Relaxed structures: I4/mmm In(101) on P63mc MoN(11-20)

6 cells of In(101) on 1 of MoN(11-20), with [10-1] along [0001]; the film is strained by +0.1% and −2.2% in the plane and +2.0% along its normal. The learned potential PET-MAD placed the film on the substrate, for up to three pairs of terminations. DFT then relaxed up to 6 Å on each side of the interface, with the rest of the substrate held and the rest of the film rigid, and the same atoms of each slab alone.

The interface (In30Mo40N40), relaxed in r2SCAN+rVV10:
110
Lattice="5.6371 0 0 0 9.9304 0 0 0 40.32" pbc="T T F"
N 4.188 1.51 7.178
N 1.422 3.438 7.174
N 4.241 6.485 7.174
N 1.374 8.415 7.175
Mo 2.816 0.001 7.4
Mo 2.813 4.908 7.383
Mo 5.632 5.018 7.383
Mo 5.632 9.921 7.401
Mo 0.012 2.472 8.269
Mo 2.829 7.449 8.271
N 1.403 0.863 8.606
Mo 2.821 2.507 8.641
N 4.281 4.103 8.593
N 1.462 5.819 8.595
Mo 0.002 7.42 8.64
N 4.22 9.058 8.606
N 4.295 1.666 9.992
N 1.28 3.292 9.988
Mo 2.81 4.859 10.044
Mo 5.629 5.065 10.041
N 4.1 6.632 9.99
N 1.475 8.258 9.989
Mo 0.014 9.899 10.05
Mo 2.832 0.026 10.054
Mo 2.818 2.522 11.303
Mo 5.636 7.405 11.302
N 4.256 4.137 11.447
N 1.436 5.791 11.446
N 1.448 0.816 11.46
Mo 5.636 2.422 11.547
Mo 2.818 7.509 11.548
N 4.27 9.112 11.461
Mo 0.01 0.134 12.888
N 4.097 1.655 12.888
N 1.456 3.312 12.888
Mo 2.793 4.965 12.888
Mo 5.612 4.965 12.888
N 4.275 6.619 12.888
N 1.278 8.275 12.888
Mo 2.828 9.797 12.888
Mo 0.01 2.416 14.205
Mo 2.828 7.515 14.205
N 1.456 0.827 14.322
N 4.275 4.138 14.32
N 1.456 5.792 14.32
N 4.275 9.104 14.322
Mo 2.828 2.549 14.437
Mo 0.01 7.381 14.437
Mo 5.613 0.044 15.696
N 4.242 1.647 15.726
N 1.275 3.304 15.747
Mo 2.825 4.818 15.738
N 4.098 6.615 15.746
N 1.432 8.273 15.735
Mo 0.014 5.094 15.787
Mo 2.797 9.895 15.774
Mo 2.842 2.534 17.084
N 1.509 5.823 17.149
Mo 0.014 7.369 17.099
N 4.309 9.115 17.14
N 1.45 0.822 17.179
Mo 0.017 2.386 17.244
N 4.277 4.118 17.161
Mo 2.835 7.574 17.243
Mo 0.006 5.04 18.537
N 4.117 1.635 18.613
N 1.359 3.32 18.581
N 4.197 6.6 18.579
N 1.324 8.296 18.604
Mo 2.864 9.812 18.587
Mo 0.03 0.119 18.665
Mo 2.817 4.887 18.666
N 1.472 5.863 19.843
N 4.337 9.006 19.831
Mo 0.037 2.366 19.874
Mo 2.863 2.672 19.917
Mo 2.851 7.515 19.917
N 1.491 0.88 19.953
N 4.316 4.131 19.966
Mo 0.059 7.335 20.009
In 1.484 9.514 21.838
In 4.229 5.351 21.882
In 4.303 8.591 22.346
In 4.238 1.762 22.37
In 1.426 3.213 22.375
In 1.424 6.29 22.41
In 1.396 0.219 24.851
In 4.235 4.978 24.959
In 4.198 1.722 25.281
In 1.388 3.442 25.293
In 1.475 6.843 25.311
In 4.283 8.333 25.311
In 3.442 0.114 27.941
In 0.624 1.769 27.941
In 3.442 3.424 27.941
In 0.624 5.079 27.941
In 3.442 6.734 27.941
In 0.624 8.389 27.941
In 5.304 0.101 30.616
In 2.485 1.756 30.616
In 5.304 3.411 30.616
In 2.485 5.066 30.616
In 5.304 6.721 30.616
In 2.485 8.377 30.616
In 1.541 0.104 33.342
In 4.36 1.759 33.342
In 1.541 3.414 33.342
In 4.36 5.069 33.342
In 1.541 6.724 33.342
In 4.36 8.379 33.342

The strained slab of I4/mmm In(101) alone (In30), relaxed in r2SCAN+rVV10:
30
Lattice="5.6371 0 0 0 9.9304 0 0 0 24" pbc="T T F"
In 5.148 0.263 6.58
In 2.329 1.918 6.58
In 5.148 3.573 6.58
In 2.329 5.228 6.58
In 5.148 6.883 6.58
In 2.329 8.538 6.58
In 1.302 0.264 9.337
In 4.121 1.92 9.337
In 1.302 3.575 9.337
In 4.121 5.23 9.337
In 1.302 6.885 9.337
In 4.121 8.54 9.337
In 3.25 0.27 11.992
In 0.432 1.925 11.992
In 3.25 3.58 11.992
In 0.432 5.235 11.992
In 3.25 6.89 11.992
In 0.432 8.545 11.992
In 5.112 0.258 14.667
In 2.293 1.913 14.667
In 5.112 3.568 14.667
In 2.293 5.223 14.667
In 5.112 6.878 14.667
In 2.293 8.533 14.667
In 1.35 0.26 17.393
In 4.168 1.915 17.393
In 1.35 3.571 17.393
In 4.168 5.226 17.393
In 1.35 6.881 17.393
In 4.168 8.536 17.393

The interface (In30Mo40N40), relaxed in r2SCAN+rVV10:
110
Lattice="5.6371 0 0 0 9.9304 0 0 0 40.32" pbc="T T F"
N 1.451 0.957 7.182
N 4.27 3.988 7.194
N 1.453 5.939 7.19
N 4.266 8.97 7.186
Mo 0.028 2.392 7.381
Mo 2.852 2.537 7.409
Mo 0.032 7.383 7.408
Mo 2.85 7.53 7.383
Mo 5.631 0.042 8.479
Mo 2.825 4.908 8.489
Mo 0.007 5.015 8.499
Mo 2.812 9.88 8.479
N 4.185 1.625 8.622
N 1.34 3.333 8.603
N 4.16 6.589 8.604
N 1.365 8.297 8.622
N 1.481 0.824 10.001
Mo 2.813 2.588 10.021
N 4.279 4.144 9.985
N 1.462 5.778 9.983
Mo 5.631 7.337 10.018
N 4.299 9.098 10.003
Mo 5.635 2.415 10.098
Mo 2.814 7.512 10.101
Mo 0.005 0.136 11.428
Mo 2.827 4.908 11.394
Mo 0.008 5.019 11.389
Mo 2.825 9.794 11.429
N 4.102 1.655 11.454
N 1.415 3.314 11.457
N 4.237 6.616 11.459
N 1.282 8.272 11.453
Mo 0.01 2.416 12.763
Mo 2.828 7.515 12.763
N 1.456 0.827 12.88
N 4.275 4.138 12.877
N 1.456 5.792 12.877
N 4.275 9.104 12.88
Mo 2.828 2.549 12.994
Mo 0.01 7.381 12.994
Mo 2.793 0 14.312
Mo 5.612 0 14.312
N 4.275 1.654 14.312
N 1.278 3.31 14.312
Mo 2.828 4.832 14.312
Mo 0.01 5.099 14.312
N 4.097 6.62 14.312
N 1.456 8.277 14.312
Mo 2.831 2.562 15.635
Mo 0.013 7.367 15.635
N 1.459 0.824 15.734
N 4.295 4.136 15.723
N 1.477 5.793 15.723
N 4.277 9.105 15.734
Mo 0.008 2.396 15.866
Mo 2.827 7.533 15.867
Mo 5.628 4.99 17.149
Mo 5.634 0.117 17.169
N 4.098 1.651 17.151
N 1.438 3.312 17.167
Mo 2.809 4.94 17.15
N 4.256 6.616 17.166
N 1.28 8.277 17.151
Mo 2.816 9.81 17.169
Mo 5.63 2.42 18.511
Mo 2.811 7.507 18.51
N 1.447 0.851 18.596
N 4.299 4.131 18.589
N 1.481 5.795 18.59
N 4.266 9.076 18.594
Mo 2.83 2.571 18.74
Mo 0.011 7.353 18.736
N 4.189 1.573 19.841
N 1.369 8.353 19.839
Mo 5.599 0.037 19.945
Mo 2.793 4.808 19.897
Mo 5.612 5.117 19.896
Mo 2.781 9.894 19.948
N 1.318 3.333 19.97
N 4.137 6.589 19.968
In 4.166 7.873 21.839
In 1.351 2.052 21.854
In 1.346 8.747 22.335
In 4.167 1.163 22.367
In 4.215 4.238 22.368
In 1.397 5.657 22.371
In 4.243 7.187 24.831
In 1.435 2.439 24.92
In 4.211 0.572 25.272
In 4.268 3.943 25.27
In 1.434 5.689 25.274
In 1.393 9.031 25.294
In 2.215 0.688 27.908
In 5.033 2.343 27.908
In 2.215 3.998 27.908
In 5.033 5.653 27.908
In 2.215 7.308 27.908
In 5.033 8.963 27.908
In 0.353 0.676 30.583
In 3.171 2.331 30.583
In 0.353 3.986 30.583
In 3.171 5.641 30.583
In 0.353 7.296 30.583
In 3.171 8.951 30.583
In 4.115 0.678 33.309
In 1.297 2.333 33.309
In 4.115 3.989 33.309
In 1.297 5.644 33.309
In 4.115 7.299 33.309
In 1.297 8.954 33.309

The interface (In30Mo40N40), relaxed in r2SCAN+rVV10:
110
Lattice="5.6371 0 0 0 9.9304 0 0 0 40.32" pbc="T T F"
N 1.451 5.931 6.82
N 4.244 8.988 6.79
Mo 0.034 7.427 6.949
Mo 2.841 7.53 6.931
N 4.201 6.532 8.066
N 1.401 8.34 8.127
N 4.222 1.556 8.227
N 1.36 3.403 8.21
Mo 2.744 4.979 8.246
Mo 0.107 5.057 8.201
Mo 2.912 9.85 8.233
Mo 5.545 9.87 8.206
Mo 2.823 2.545 9.267
N 1.436 0.856 9.446
N 4.265 4.109 9.45
Mo 5.629 7.415 9.509
Mo 0.004 2.451 9.617
N 1.425 5.812 9.585
Mo 2.812 7.473 9.603
N 4.272 9.074 9.586
Mo 0.006 4.882 10.949
Mo 2.849 4.931 10.948
Mo 0.014 0.14 10.957
N 4.104 1.669 10.968
N 1.484 3.274 10.96
N 4.284 6.603 10.966
N 1.295 8.276 10.968
Mo 2.81 9.84 10.984
Mo 0.01 2.416 12.282
Mo 2.828 7.515 12.282
N 1.456 0.827 12.399
N 4.275 4.138 12.396
N 1.456 5.792 12.396
N 4.275 9.104 12.399
Mo 2.828 2.549 12.513
Mo 0.01 7.381 12.513
Mo 2.793 0 13.831
Mo 5.612 0 13.831
N 4.275 1.654 13.831
N 1.278 3.31 13.831
Mo 2.828 4.832 13.831
Mo 0.01 5.099 13.831
N 4.097 6.62 13.831
N 1.456 8.277 13.831
Mo 2.828 2.549 15.149
Mo 0.01 7.381 15.149
N 1.456 0.827 15.263
N 4.275 4.138 15.266
N 1.456 5.792 15.266
N 4.275 9.104 15.263
Mo 0.013 2.429 15.396
Mo 2.825 7.538 15.372
Mo 5.618 4.985 16.624
Mo 0.014 0.119 16.73
N 4.101 1.647 16.673
N 1.448 3.304 16.689
Mo 2.804 4.935 16.734
N 4.255 6.619 16.695
N 1.278 8.273 16.709
Mo 2.813 9.795 16.677
Mo 5.628 2.41 18.032
N 1.511 0.86 18.14
N 4.333 4.153 18.119
N 1.397 5.8 18.102
Mo 2.858 7.468 18.063
N 4.238 9.093 18.087
Mo 2.827 2.624 18.202
Mo 0.028 7.427 18.237
Mo 5.612 0.042 19.382
N 4.192 1.611 19.431
Mo 2.816 4.889 19.402
N 1.323 3.352 19.463
Mo 0.041 5.12 19.573
N 4.142 6.593 19.591
N 1.354 8.322 19.587
Mo 2.858 9.826 19.572
N 1.564 5.87 20.862
Mo 0.032 7.318 20.866
Mo 2.853 7.649 20.885
N 4.386 9.078 20.891
In 1.413 1.891 21.359
In 4.246 3.098 21.379
In 4.085 0.379 22.745
In 1.283 4.633 22.741
In 4.199 6.369 23.202
In 1.428 8.528 23.225
In 0.2 0.184 25.422
In 3.035 4.789 25.448
In 2.963 1.647 25.463
In 0.156 3.328 25.477
In 0.503 6.629 25.628
In 3.335 8.252 25.663
In 5.311 1.639 28.255
In 2.493 3.295 28.255
In 5.311 4.95 28.255
In 2.493 6.605 28.255
In 5.311 8.26 28.255
In 2.493 9.915 28.255
In 1.536 1.627 30.93
In 4.354 3.282 30.93
In 1.536 4.937 30.93
In 4.354 6.592 30.93
In 1.536 8.247 30.93
In 4.354 9.903 30.93
In 3.41 1.63 33.656
In 0.592 3.285 33.656
In 3.41 4.94 33.656
In 0.592 6.595 33.656
In 3.41 8.25 33.656
In 0.592 9.905 33.656
